Relaxed point defects in BaInBiS4 (Pnma)

Each is one defect in a periodic cell, named by the atoms that it adds and removes. Nearby atoms may have rearranged, and its site needn't be the most stable one. Unless it was free, the lattice is the bulk crystal's, which may come from another functional.

S in place of one Ba atom (Ba11Bi12In12S49, charge +2), loosely relaxed in r2SCAN+rVV10:
84
Lattice="0 -12.0858 0 -12.1556 0 0 0 0 -14.4149" pbc="T T T"
S -4.609 -11.081 -14.11
S -4.6 -7.003 -14.027
S -4.601 -3.075 -14.029
S -0.979 -11.083 -13.381
S -0.974 -7.046 -13.272
S -0.973 -3.033 -13.272
In -6.951 -11.081 -13.001
In -6.961 -6.995 -12.958
In -6.96 -3.083 -12.955
Bi -11.259 -9.099 -12.861
Bi -11.259 -0.982 -12.864
Bi -11.244 -5.04 -12.798
Ba -3.044 -9.075 -12.164
Ba -3.044 -1 -12.163
S -9.371 -11.081 -12.056
S -9.392 -7.065 -12.069
Ba -3.079 -5.036 -12.06
S -9.394 -3.014 -12.071
S -6.278 -9.067 -11.331
S -6.343 -5.044 -11.329
S -6.277 -1.017 -11.328
S -0.259 -9.101 -10.282
S -0.259 -0.989 -10.285
S -0.287 -5.044 -10.225
S -3.384 -11.086 -9.708
S -3.393 -7.094 -9.638
S -3.394 -2.996 -9.636
Ba -9.249 -9.029 -9.537
Ba -9.191 -5.041 -9.505
Ba -9.25 -1.051 -9.54
Bi -5.129 -9.084 -8.95
Bi -5.126 -1.014 -8.949
Bi -5.2 -5.05 -8.779
In -0.896 -7.098 -8.652
In -0.892 -2.987 -8.655
In -0.887 -11.085 -8.644
S -7.152 -11.091 -8.453
S -7.064 -7.071 -8.276
S -7.061 -3.021 -8.279
S -10.651 -11.084 -7.504
S -10.714 -7.035 -7.508
S -10.71 -3.052 -7.51
S -1.513 -9.083 -7.011
S -1.582 -5.043 -6.973
S -1.51 -1.002 -7.017
S -5.005 -5.038 -5.981
Bi -7.466 -11.083 -5.855
In -11.429 -5.04 -5.877
S -4.995 -9.453 -5.796
In -11.396 -9.061 -5.823
In -11.394 -1.02 -5.825
S -4.98 -0.596 -5.787
Bi -6.944 -6.983 -5.512
Bi -6.94 -3.099 -5.515
S -8.853 -8.97 -4.908
Ba -2.897 -7.178 -4.891
S -8.694 -5.036 -4.92
Ba -2.898 -2.902 -4.891
S -8.855 -1.108 -4.91
S -4.395 -11.068 -4.621
S -11.793 -11.084 -4.236
S -11.854 -7.011 -4.213
S -11.86 -3.062 -4.216
S -5.778 -11.071 -3.067
S -5.785 -7.061 -2.97
S -5.782 -3.009 -2.968
Ba -9.089 -11.084 -2.357
S -2.723 -5.043 -2.386
S -2.753 -9.05 -2.324
Ba -9.011 -7.054 -2.269
Ba -9.006 -3.03 -2.269
S -2.754 -1.031 -2.326
Bi -0.947 -11.085 -1.818
Bi -0.872 -7.045 -1.611
Bi -0.87 -3.039 -1.614
In -5.159 -5.037 -1.42
In -5.085 -8.938 -1.266
In -5.082 -1.133 -1.264
S -11.132 -9.069 -1.222
S -11.11 -5.042 -1.165
S -11.133 -1.013 -1.226
S -7.474 -9.093 -0.297
S -7.513 -5.036 -0.285
S -7.472 -0.987 -0.296

S in place of one Ba atom (Ba11Bi12In12S49, charge -2), loosely relaxed in r2SCAN+rVV10:
84
Lattice="0 -12.0858 0 -12.1556 0 0 0 0 -14.4149" pbc="T T T"
S -4.709 -3.052 -14.058
S -4.729 -11.093 -14.043
S -4.729 -7.016 -14.047
S -1.067 -7.028 -13.283
S -1.072 -3.039 -13.282
S -1.082 -11.081 -13.244
In -7.04 -7.017 -12.963
In -7.029 -3.061 -12.975
In -7.035 -11.097 -12.939
Bi -11.346 -9.09 -12.871
Bi -11.347 -0.989 -12.87
Bi -11.303 -5.034 -12.799
S -9.502 -11.081 -12.065
Ba -3.179 -9.053 -12.139
S -9.491 -7.036 -12.058
Ba -3.189 -5.031 -12.082
S -9.487 -3.03 -12.066
Ba -3.177 -1.014 -12.114
S -6.399 -9.064 -11.383
S -6.4 -1.03 -11.377
S -6.402 -5.036 -11.348
S -0.266 -9.036 -10.335
S -0.273 -1.038 -10.317
S -0.289 -5.03 -10.235
S -3.359 -11.074 -9.634
Ba -9.188 -9.046 -9.593
S -3.369 -7.047 -9.596
Ba -9.167 -5.026 -9.559
S -3.37 -3.028 -9.583
Ba -9.189 -1.021 -9.586
Bi -5.199 -9.089 -8.795
Bi -5.158 -5.046 -8.751
Bi -5.2 -0.992 -8.779
In -0.887 -11.077 -8.701
In -0.871 -7.037 -8.645
In -0.885 -3.021 -8.621
S -7.078 -7.053 -8.366
S -7.076 -3.02 -8.36
S -7.1 -11.081 -8.342
S -10.638 -11.077 -7.739
S -10.609 -7.002 -7.59
S -10.624 -3.059 -7.579
S -1.379 -9.016 -7.07
S -1.402 -1.034 -7.04
S -1.452 -5.043 -6.886
S -5.008 -9.083 -6.048
In -11.162 -8.985 -6.011
S -4.938 -5.048 -5.99
In -11.192 -1.078 -5.994
S -5.006 -1.002 -6.038
In -11.274 -5.037 -5.763
Bi -6.876 -7.086 -5.597
Bi -6.886 -2.999 -5.594
Bi -6.807 -11.087 -5.519
S -8.747 -9.09 -4.888
S -8.805 -5.039 -4.857
S -8.763 -0.987 -4.884
Ba -2.852 -7.347 -4.796
Ba -2.878 -2.821 -4.827
S -11.631 -11.065 -4.498
S -1.514 -10.937 -4.359
S -11.839 -7.09 -4.237
S -11.858 -2.982 -4.232
S -5.84 -7.083 -2.99
S -5.843 -3.017 -2.994
S -5.904 -11.092 -2.917
Ba -9.063 -7.08 -2.368
S -2.782 -5.051 -2.377
Ba -9.069 -3.014 -2.367
Ba -9.079 -11.089 -2.291
S -2.843 -1.138 -2.036
S -2.857 -8.937 -1.932
Bi -1.246 -11.067 -1.728
Bi -0.883 -7.033 -1.594
Bi -0.9 -3.03 -1.601
In -5.23 -5.051 -1.412
In -5.323 -1.03 -1.356
S -11.238 -9.092 -1.272
In -5.344 -9.079 -1.348
S -11.236 -1 -1.259
S -11.107 -5.048 -1.149
S -7.603 -5.041 -0.32
S -7.651 -1.035 -0.259
S -7.656 -9.057 -0.249

S in place of one Ba atom (Ba11Bi12In12S49, charge -4), loosely relaxed in r2SCAN+rVV10:
84
Lattice="0 -12.0858 0 -12.1556 0 0 0 0 -14.4149" pbc="T T T"
S -4.71 -11.135 -14.064
S -4.737 -6.983 -14.012
S -4.675 -3.038 -14.048
S -1.022 -11.107 -13.395
S -1.004 -6.986 -13.223
S -1.045 -3.042 -13.247
In -7.008 -11.106 -12.962
In -7.005 -3.055 -12.961
Bi -11.361 -9.154 -12.935
In -7.041 -6.993 -12.945
Bi -11.361 -0.955 -12.925
Bi -11.235 -5.019 -12.761
Ba -3.113 -9.076 -12.254
S -9.466 -11.084 -12.08
Ba -3.165 -5.02 -12.074
Ba -3.111 -0.989 -12.123
S -9.461 -7.036 -12.022
S -9.437 -3.02 -12.022
S -6.371 -9.071 -11.413
S -6.364 -1.019 -11.374
S -6.377 -5.021 -11.339
S -0.26 -9.067 -10.323
S -0.271 -1.023 -10.277
S -0.263 -5.025 -10.205
S -3.357 -11.064 -9.661
Ba -9.214 -9.062 -9.577
S -3.36 -7.059 -9.644
S -3.354 -3.018 -9.582
Ba -9.207 -1.008 -9.568
Ba -9.18 -5.02 -9.515
Bi -5.199 -9.075 -8.868
Bi -5.193 -0.986 -8.788
In -0.903 -11.073 -8.659
Bi -5.125 -5.053 -8.748
In -0.837 -7.066 -8.637
In -0.858 -2.993 -8.583
S -7.101 -11.087 -8.352
S -7.086 -7.043 -8.425
S -7.067 -3.016 -8.384
S -10.661 -11.077 -7.663
S -10.598 -7.051 -7.53
S -10.614 -3.021 -7.53
S -1.406 -8.993 -7.06
S -1.421 -1.027 -6.986
S -1.43 -5.045 -6.895
S -5.101 -9.01 -6.142
S -4.906 -5.097 -6.018
S -5.018 -1.041 -6.05
In -11.256 -9.096 -5.872
In -11.239 -1.014 -5.88
In -11.271 -5.061 -5.771
Bi -6.92 -7.083 -5.654
Bi -6.884 -3.007 -5.616
Bi -6.777 -11.077 -5.506
S -8.718 -9.076 -4.895
S -8.696 -1.037 -4.907
S -8.833 -5.03 -4.845
Ba -2.893 -2.886 -4.837
S -2.77 -10.659 -4.551
Ba -2.908 -7.536 -4.627
S -11.424 -11.117 -4.301
S -11.856 -7.105 -4.213
S -11.865 -2.998 -4.214
S -5.835 -7.093 -3.012
S -5.837 -3.046 -3.002
S -5.958 -11.098 -2.884
Bi -1.432 -10.993 -2.553
Ba -9.03 -7.076 -2.371
S -2.764 -5.059 -2.353
Ba -9.037 -3.012 -2.372
Ba -9.09 -11.095 -2.259
S -2.796 -1.224 -2.095
Bi -0.843 -3.004 -1.577
S -2.777 -8.862 -1.524
Bi -0.802 -7.004 -1.532
In -5.313 -9.074 -1.387
In -5.185 -5.056 -1.408
In -5.272 -1.051 -1.386
S -11.172 -9.02 -1.246
S -11.164 -1.067 -1.219
S -11.026 -5.036 -1.102
S -7.606 -9.046 -0.254
S -7.567 -5.027 -0.325
S -7.603 -1.058 -0.258

S in place of one Ba atom (Ba11Bi12In12S49, charge +1, atomic moments summing to 0.7 μB), loosely relaxed in r2SCAN+rVV10:
84
Lattice="0 -12.0858 0 -12.1556 0 0 0 0 -14.4149" pbc="T T T"
S -4.601 -11.072 -14.125
S -4.581 -6.997 -14.067
S -4.589 -3.078 -14.052
S -1 -11.063 -13.353
S -1 -7.047 -13.255
S -0.989 -3.028 -13.242
In -6.946 -11.018 -13.007
In -6.943 -7.018 -12.977
In -6.955 -3.086 -12.973
Bi -11.283 -9.085 -12.863
Bi -11.268 -0.974 -12.858
Bi -11.266 -5.043 -12.787
Ba -3.045 -0.99 -12.156
S -9.393 -11.073 -12.087
Ba -3.087 -9.054 -12.105
S -9.404 -7.044 -12.104
S -9.4 -3.009 -12.078
Ba -3.086 -5.031 -12.042
S -6.325 -9.03 -11.421
S -6.336 -5.03 -11.354
S -6.257 -1.011 -11.371
S -0.244 -9.1 -10.253
S -0.26 -5.028 -10.197
S -0.229 -0.974 -10.242
S -3.373 -11.072 -9.669
Ba -9.242 -9.01 -9.59
S -3.346 -7.032 -9.555
S -3.349 -2.981 -9.599
Ba -9.23 -1.028 -9.558
Ba -9.189 -5.007 -9.516
Bi -5.129 -0.975 -8.985
Bi -5.169 -9.012 -8.83
Bi -5.189 -5 -8.773
In -0.905 -11.091 -8.641
S -7.1 -11.048 -8.615
In -0.855 -7.078 -8.607
In -0.856 -2.977 -8.594
S -7.084 -7.033 -8.38
S -7.069 -2.977 -8.275
S -10.666 -7.029 -7.485
S -10.667 -3.024 -7.479
S -10.473 -11.067 -7.417
S -1.446 -9.12 -7
S -1.448 -0.955 -6.965
S -1.507 -5.026 -6.915
S -5.252 -9.161 -6.058
Bi -7.507 -10.984 -5.994
S -5.013 -5.052 -6.003
S -5.141 -0.718 -5.89
In -11.339 -9.053 -5.795
In -11.341 -5.018 -5.8
In -11.313 -1.01 -5.773
Bi -6.901 -7.076 -5.608
Bi -7.033 -3.137 -5.49
Ba -2.955 -7.262 -4.946
Ba -2.926 -2.901 -4.903
S -8.849 -8.965 -4.822
S -8.818 -4.995 -4.814
S -8.826 -1.095 -4.824
S -4.306 -11.613 -4.474
S -11.8 -11.074 -4.21
S -11.895 -7.034 -4.192
S -11.922 -3.023 -4.176
S -5.757 -11.21 -3.097
S -5.778 -7.08 -3.022
S -5.794 -3.011 -2.982
Ba -9.076 -11.109 -2.362
S -2.746 -9.084 -2.36
S -2.723 -5.055 -2.433
Ba -9.008 -7.043 -2.29
S -2.736 -1.09 -2.251
Ba -9.034 -3.032 -2.244
Bi -0.935 -11.091 -1.799
Bi -0.898 -7.067 -1.633
Bi -0.885 -3.072 -1.6
In -5.155 -5.051 -1.457
In -5.068 -8.941 -1.308
In -5.134 -1.122 -1.254
S -11.141 -9.077 -1.218
S -11.126 -5.063 -1.152
S -11.151 -1.02 -1.199
S -7.466 -9.114 -0.403
S -7.499 -5.052 -0.304
S -7.496 -0.996 -0.251

S in place of one Ba atom (Ba11Bi12In12S49, charge -1, atomic moments summing to 0.7 μB), relaxed in r2SCAN+rVV10:
84
Lattice="0 -12.0858 0 -12.1556 0 0 0 0 -14.4149" pbc="T T T"
S -4.711 -11.092 -14.055
S -4.683 -7.048 -14.081
S -4.702 -3.059 -14.066
S -1.094 -11.093 -13.289
S -1.062 -7.051 -13.285
S -1.061 -3.051 -13.277
In -7.008 -7.04 -12.983
In -7.017 -3.062 -12.976
In -7.02 -11.093 -12.939
Bi -11.3 -9.074 -12.856
Bi -11.306 -5.06 -12.814
Bi -11.31 -1.026 -12.833
S -9.496 -11.088 -12.059
Ba -3.183 -9.06 -12.114
S -9.483 -7.061 -12.064
Ba -3.184 -5.042 -12.089
S -9.489 -3.031 -12.071
Ba -3.187 -1.03 -12.117
S -6.398 -9.065 -11.379
S -6.395 -5.053 -11.366
S -6.398 -1.033 -11.378
S -0.248 -9.06 -10.344
S -0.274 -1.017 -10.301
S -0.294 -5.022 -10.248
S -3.354 -11.084 -9.625
Ba -9.189 -9.059 -9.568
S -3.376 -7.045 -9.6
Ba -9.163 -5.027 -9.581
S -3.373 -3.022 -9.581
Ba -9.19 -1.011 -9.567
Bi -5.198 -9.088 -8.785
Bi -5.17 -5.044 -8.761
Bi -5.2 -0.992 -8.781
In -0.895 -11.069 -8.672
In -0.877 -7.016 -8.684
In -0.911 -3.014 -8.624
S -7.078 -7.055 -8.371
S -7.084 -3.024 -8.364
S -7.098 -11.08 -8.341
S -10.66 -11.082 -7.641
S -10.617 -6.971 -7.609
S -10.649 -3.064 -7.599
S -1.382 -8.977 -7.099
S -1.396 -1.007 -6.988
S -1.459 -5.018 -6.895
S -5.016 -9.09 -6.037
In -11.173 -8.892 -6.007
S -4.976 -5.028 -5.995
In -11.181 -1.109 -5.98
S -5.017 -0.999 -6.038
In -11.278 -5.007 -5.776
Bi -6.896 -7.085 -5.598
Bi -6.902 -3 -5.598
Bi -6.806 -11.082 -5.529
S -8.774 -9.09 -4.885
S -8.809 -5.038 -4.86
S -8.816 -0.972 -4.868
Ba -2.874 -7.287 -4.844
Ba -2.904 -2.832 -4.817
S -11.785 -10.929 -4.48
S -1.625 -10.806 -4.394
S -11.857 -7.049 -4.24
S -11.867 -2.964 -4.229
S -5.829 -7.078 -3.001
S -5.84 -3.017 -2.995
S -5.888 -11.1 -2.927
Ba -9.056 -7.088 -2.364
S -2.769 -5.06 -2.372
Ba -9.065 -3.031 -2.357
Ba -9.045 -11.097 -2.28
S -2.814 -9.027 -2.055
S -2.805 -1.148 -2.022
Bi -1.142 -11.155 -1.574
Bi -0.889 -7.073 -1.603
Bi -0.91 -3.073 -1.586
In -5.313 -9.08 -1.375
In -5.231 -5.049 -1.418
In -5.307 -1.026 -1.361
S -11.221 -9.121 -1.272
S -11.109 -5.077 -1.153
S -11.21 -1.007 -1.233
S -7.634 -9.063 -0.255
S -7.591 -5.057 -0.312
S -7.632 -1.038 -0.256

S in place of one Ba atom (Ba11Bi12In12S49, charge -3, atomic moments summing to 0.6 μB), loosely relaxed in r2SCAN+rVV10:
84
Lattice="0 -12.0858 0 -12.1556 0 0 0 0 -14.4149" pbc="T T T"
S -4.693 -3.037 -14.054
S -4.737 -11.124 -14.048
S -4.752 -6.998 -14.022
S -1.039 -11.101 -13.38
S -1.049 -3.041 -13.265
S -1.018 -6.998 -13.249
In -7.018 -3.054 -12.966
In -7.036 -11.109 -12.946
Bi -11.353 -9.138 -12.912
In -7.049 -7.006 -12.938
Bi -11.353 -0.967 -12.906
Bi -11.251 -5.02 -12.775
Ba -3.139 -9.07 -12.237
S -9.487 -11.085 -12.056
Ba -3.178 -5.023 -12.092
Ba -3.134 -0.998 -12.131
S -9.474 -7.04 -12.025
S -9.453 -3.02 -12.032
S -6.383 -9.073 -11.392
S -6.386 -1.028 -11.37
S -6.389 -5.025 -11.335
S -0.262 -9.063 -10.344
S -0.274 -1.025 -10.297
S -0.276 -5.021 -10.225
S -3.359 -11.069 -9.665
S -3.368 -7.056 -9.652
Ba -9.208 -9.06 -9.57
S -3.365 -3.026 -9.597
Ba -9.21 -1.015 -9.559
Ba -9.173 -5.024 -9.524
Bi -5.186 -9.084 -8.84
Bi -5.136 -5.057 -8.753
Bi -5.19 -0.995 -8.788
In -0.901 -11.079 -8.682
In -0.855 -7.044 -8.666
In -0.881 -3.007 -8.6
S -7.097 -11.085 -8.354
S -7.077 -7.055 -8.386
S -7.068 -3.021 -8.37
S -10.669 -11.079 -7.662
S -10.612 -7.03 -7.562
S -10.634 -3.034 -7.547
S -1.402 -8.984 -7.095
S -1.425 -1.038 -7.013
S -1.447 -5.05 -6.897
S -5.036 -9.078 -6.085
S -4.919 -5.079 -5.999
S -5.009 -1.015 -6.043
In -11.239 -9.045 -5.914
In -11.246 -1.036 -5.898
In -11.271 -5.051 -5.788
Bi -6.88 -7.093 -5.619
Bi -6.877 -3.011 -5.608
Bi -6.804 -11.087 -5.537
S -8.74 -9.078 -4.906
S -8.803 -5.046 -4.87
S -8.739 -1.028 -4.905
Ba -2.89 -2.864 -4.826
Ba -2.866 -7.477 -4.673
S -2.253 -10.698 -4.509
S -11.604 -11.092 -4.361
S -11.84 -7.086 -4.229
S -11.864 -3.005 -4.222
S -5.822 -7.098 -2.99
S -5.826 -3.029 -2.995
S -5.882 -11.086 -2.925
Ba -9.036 -7.074 -2.376
S -2.771 -5.056 -2.35
Ba -9.041 -3.022 -2.38
Ba -9.085 -11.094 -2.328
Bi -1.273 -11.014 -2.168
S -2.798 -1.159 -2.063
S -2.803 -8.898 -1.59
Bi -0.861 -3.005 -1.585
Bi -0.822 -7 -1.546
In -5.348 -9.083 -1.354
In -5.205 -5.05 -1.401
In -5.294 -1.031 -1.374
S -11.194 -9.047 -1.274
S -11.173 -1.052 -1.237
S -11.053 -5.04 -1.123
S -7.586 -5.03 -0.32
S -7.63 -1.042 -0.269
S -7.649 -9.062 -0.248

S in place of one Bi atom (Ba12Bi11In12S49, charge +1), loosely relaxed in r2SCAN+rVV10:
84
Lattice="0 -12.0858 0 -12.1556 0 0 0 0 -14.4149" pbc="T T T"
S -4.647 -11.079 -14.272
S -4.601 -6.991 -14.058
S -4.597 -3.082 -14.053
S -1.021 -11.078 -13.259
S -1.008 -7.046 -13.259
S -1.008 -3.026 -13.256
In -6.983 -11.082 -13.069
In -6.982 -6.999 -12.991
In -6.979 -3.075 -12.988
Bi -11.269 -9.065 -12.785
Bi -11.276 -5.037 -12.791
Bi -11.271 -1.01 -12.789
S -9.409 -11.078 -12.063
Ba -3.117 -9.055 -12.113
Ba -3.117 -1.008 -12.11
S -9.422 -7.068 -12.045
Ba -3.097 -5.032 -12.026
S -9.42 -3.001 -12.047
S -6.323 -9.086 -11.417
S -6.37 -5.038 -11.378
S -6.324 -0.99 -11.412
S -0.297 -9.08 -10.233
S -0.262 -5.041 -10.237
S -0.296 -1.002 -10.233
S -3.394 -11.078 -9.632
S -3.382 -7.06 -9.575
S -3.381 -3.01 -9.57
Ba -9.24 -9.088 -9.488
Ba -9.209 -5.034 -9.519
Ba -9.239 -0.98 -9.487
Bi -5.314 -9.161 -8.918
Bi -5.313 -0.909 -8.911
Bi -5.161 -5.036 -8.767
In -0.927 -7.052 -8.651
In -0.926 -3.028 -8.651
In -0.904 -11.084 -8.618
S -7.113 -11.079 -8.293
S -7.126 -7.078 -8.346
S -7.126 -2.996 -8.345
S -10.735 -11.081 -7.496
S -10.74 -7.033 -7.523
S -10.741 -3.043 -7.522
S -1.502 -9.055 -6.914
S -1.536 -5.039 -6.934
S -1.505 -1.02 -6.914
S -5.05 -5.039 -6.054
S -5.134 -9.41 -5.933
S -5.141 -0.653 -5.928
In -11.241 -9.036 -5.794
In -11.366 -5.039 -5.834
In -11.247 -1.04 -5.795
Bi -7.084 -7.076 -5.609
Bi -7.083 -2.985 -5.607
S -6.254 -11.068 -5.256
S -8.801 -9.003 -4.877
Ba -2.987 -7.066 -4.889
S -8.786 -5.035 -4.942
Ba -2.992 -3.015 -4.889
S -8.807 -1.072 -4.875
Ba -2.708 -11.083 -4.841
S -11.802 -11.08 -4.178
S -11.925 -7.025 -4.206
S -11.931 -3.048 -4.204
S -5.798 -11.074 -3.204
S -5.795 -7.039 -3.024
S -5.796 -3.026 -3.02
Ba -8.988 -11.081 -2.491
S -2.717 -5.039 -2.374
S -2.734 -9.056 -2.348
Ba -9.041 -7.063 -2.341
Ba -9.045 -3.023 -2.339
S -2.736 -1.023 -2.348
Bi -0.817 -11.083 -1.584
Bi -0.863 -7.046 -1.624
Bi -0.865 -3.034 -1.624
In -5.19 -5.036 -1.434
In -5.124 -8.881 -1.333
In -5.122 -1.193 -1.322
S -11.11 -9.087 -1.159
S -11.132 -5.041 -1.168
S -11.108 -0.99 -1.163
S -7.506 -9.06 -0.337
S -7.546 -5.038 -0.324
S -7.508 -1.015 -0.336

S in place of one In atom (Ba12Bi12In11S49, charge +1), loosely relaxed in r2SCAN+rVV10:
84
Lattice="0 -12.0858 0 -12.1556 0 0 0 0 -14.4149" pbc="T T T"
S -4.645 -7.05 -14.106
S -4.645 -3.027 -14.109
S -4.708 -11.084 -13.837
S -1.095 -11.081 -13.264
In -7.071 -7 -13.199
S -1.039 -6.99 -13.247
In -7.07 -3.08 -13.196
S -1.037 -3.085 -13.243
Bi -11.262 -9.121 -12.758
Bi -11.309 -5.038 -12.804
Bi -11.266 -0.957 -12.76
S -6.496 -11.083 -12.734
S -9.4 -7.108 -12.051
Ba -3.17 -5.034 -12.086
S -9.402 -2.965 -12.055
S -9.557 -11.08 -12.032
Ba -3.064 -9.012 -12.027
Ba -3.065 -1.058 -12.024
S -6.312 -9.385 -11.482
S -6.418 -5.042 -11.501
S -6.31 -0.697 -11.479
S -0.289 -9.059 -10.199
S -0.292 -5.039 -10.218
S -0.289 -1.02 -10.198
Ba -9.227 -5.033 -9.556
S -3.325 -11.08 -9.498
Ba -9.257 -9.098 -9.506
S -3.379 -7.053 -9.517
S -3.375 -3.02 -9.513
Ba -9.254 -0.97 -9.508
Bi -5.235 -5.039 -8.884
Bi -5.14 -9.105 -8.697
Bi -5.143 -0.973 -8.696
In -0.862 -11.081 -8.585
In -0.878 -7.045 -8.608
In -0.876 -3.03 -8.606
S -7.097 -7.098 -8.471
S -7.097 -2.977 -8.474
S -7.107 -11.08 -8.299
S -10.693 -11.079 -7.472
S -10.686 -7.052 -7.5
S -10.682 -3.02 -7.497
S -1.457 -9.062 -6.88
S -1.471 -5.037 -6.903
S -1.459 -1.01 -6.88
S -5.052 -5.034 -6.148
S -5.016 -9.065 -6.045
S -5.015 -1.004 -6.041
In -11.273 -9.056 -5.764
In -11.285 -5.036 -5.801
In -11.274 -1.012 -5.764
Bi -6.973 -7.028 -5.673
Bi -6.974 -3.035 -5.673
Bi -6.982 -11.076 -5.547
S -8.771 -9.076 -4.86
Ba -2.926 -7.039 -4.87
S -8.781 -5.035 -4.928
Ba -2.927 -3.039 -4.869
S -8.773 -0.996 -4.859
Ba -2.9 -11.081 -4.832
S -11.849 -11.076 -4.168
S -11.877 -7.042 -4.182
S -11.878 -3.026 -4.182
S -5.79 -6.973 -3.136
S -5.792 -3.091 -3.137
S -5.752 -11.076 -2.972
Ba -9.06 -7.051 -2.402
Ba -9.06 -3.03 -2.401
S -2.777 -9.077 -2.263
S -2.709 -5.038 -2.332
S -2.776 -0.999 -2.26
Ba -8.973 -11.084 -2.218
Bi -0.838 -11.079 -1.598
Bi -0.877 -7.06 -1.574
Bi -0.875 -3.015 -1.574
In -5.286 -8.923 -1.528
In -5.284 -1.142 -1.521
In -5.16 -5.036 -1.437
S -11.142 -5.037 -1.153
S -11.128 -9.074 -1.136
S -11.128 -1 -1.138
S -7.572 -5.038 -0.456
S -7.537 -8.953 -0.399
S -7.537 -1.126 -0.398

Ba in place of one S atom (Ba13Bi12In12S47, charge +2), relaxed in r2SCAN+rVV10:
84
Lattice="0 -12.0858 0 -12.1556 0 0 0 0 -14.4149" pbc="T T T"
S -4.493 -11.072 -14.151
S -4.525 -6.924 -14.025
S -4.503 -3.202 -13.956
S -1.01 -3.031 -13.251
S -1.019 -11.088 -13.237
S -1.011 -7.047 -13.243
In -6.907 -11.085 -13.041
In -6.897 -7.03 -12.91
In -6.939 -3.082 -12.897
Bi -11.292 -9.07 -12.808
Bi -11.28 -5.038 -12.803
Bi -11.287 -0.997 -12.82
S -9.386 -11.077 -12.167
S -9.382 -7.065 -12.146
S -9.404 -3.022 -12.107
Ba -3.076 -9.067 -11.984
Ba -2.994 -5.059 -11.926
Ba -3.037 -1.012 -11.945
S -6.296 -9.063 -11.454
S -6.289 -1.047 -11.48
S -6.285 -5.059 -11.339
S -0.189 -9.039 -10.239
S -0.148 -5.047 -10.224
S -0.182 -1.045 -10.242
Ba -9.153 -9.075 -9.582
Ba -9.168 -1.02 -9.596
S -3.281 -7.057 -9.487
Ba -9.144 -5.051 -9.541
S -3.257 -3.074 -9.499
S -3.27 -11.082 -9.446
Bi -5.138 -5.062 -8.777
Bi -5.138 -1.062 -8.781
S -6.938 -11.134 -8.719
In -0.764 -11.084 -8.685
Bi -5.139 -9.077 -8.716
In -0.767 -7.021 -8.611
In -0.754 -3.06 -8.612
S -7.058 -7.077 -8.353
S -7.059 -3.03 -8.384
S -10.642 -11.074 -7.478
S -10.579 -7.041 -7.454
S -10.565 -3.026 -7.446
S -1.413 -8.976 -6.979
S -1.382 -1.098 -6.98
S -1.403 -5.039 -6.935
Bi -7.766 -10.868 -6.082
S -5.146 -5.033 -5.989
S -5.09 -1.014 -6.045
S -5.226 -9.169 -5.946
In -11.242 -5.036 -5.759
In -11.273 -1.039 -5.758
In -11.298 -8.993 -5.748
Bi -7.021 -7.05 -5.573
Bi -6.987 -3.019 -5.618
Ba -2.768 -11.071 -5.339
Ba -3.007 -7.06 -4.989
Ba -2.948 -3.039 -4.995
S -8.816 -5.027 -4.739
S -8.827 -0.923 -4.692
S -8.94 -8.984 -4.572
S -11.98 -11.069 -4.186
S -11.983 -7.011 -4.154
S -11.91 -3.023 -4.161
Ba -5.961 -11.69 -3.428
S -5.845 -7.021 -3.004
S -5.83 -2.894 -3.014
S -2.972 -9.222 -2.6
S -2.892 -0.899 -2.565
S -2.814 -5.02 -2.469
Ba -9.058 -3.01 -2.26
Ba -9.393 -11.04 -2.214
Ba -9.061 -7.002 -2.18
Bi -1.056 -11.086 -1.661
Bi -0.967 -3.038 -1.655
Bi -0.991 -7.023 -1.646
In -5.222 -4.991 -1.514
S -11.302 -8.994 -1.184
In -5.008 -8.746 -1.192
S -11.309 -5.033 -1.219
S -11.283 -1.044 -1.195
In -4.884 -1.277 -0.937
S -7.389 -9.202 -0.52
S -7.4 -0.877 -0.5
S -7.486 -4.999 -0.26
